Relaxed crystal structures

MoPd4 (I4/m), relaxed in r2SCAN:
{"group": "I4/m", "cell": {"a": 6.208, "c": 3.843}, "sites": [["Mo", "2a", 0, 0, 0], ["Pd", "8h", 0.2054, 0.3979, 0]]}

NbNi4 (I4/m), relaxed in PBE:
{"group": "I4/m", "cell": {"a": 5.811, "c": 3.592}, "sites": [["Nb", "2a", 0, 0, 0], ["Ni", "8h", 0.1942, 0.404, 0]]}

TaNi4 (I4/m), relaxed in PBE:
{"group": "I4/m", "cell": {"a": 5.814, "c": 3.585}, "sites": [["Ta", "2a", 0, 0, 0], ["Ni", "8h", 0.1938, 0.4037, 0]]}

ReNi4 (I4/m), relaxed in PBE:
{"group": "I4/m", "cell": {"a": 5.683, "c": 3.57}, "sites": [["Re", "2a", 0, 0, 0], ["Ni", "8h", 0.2025, 0.3977, 0]]}

TaNi4 (I4/m), relaxed in r2SCAN:
{"group": "I4/m", "cell": {"a": 5.748, "c": 3.549}, "sites": [["Ta", "2a", 0, 0, 0], ["Ni", "8h", 0.1933, 0.4043, 0]]}
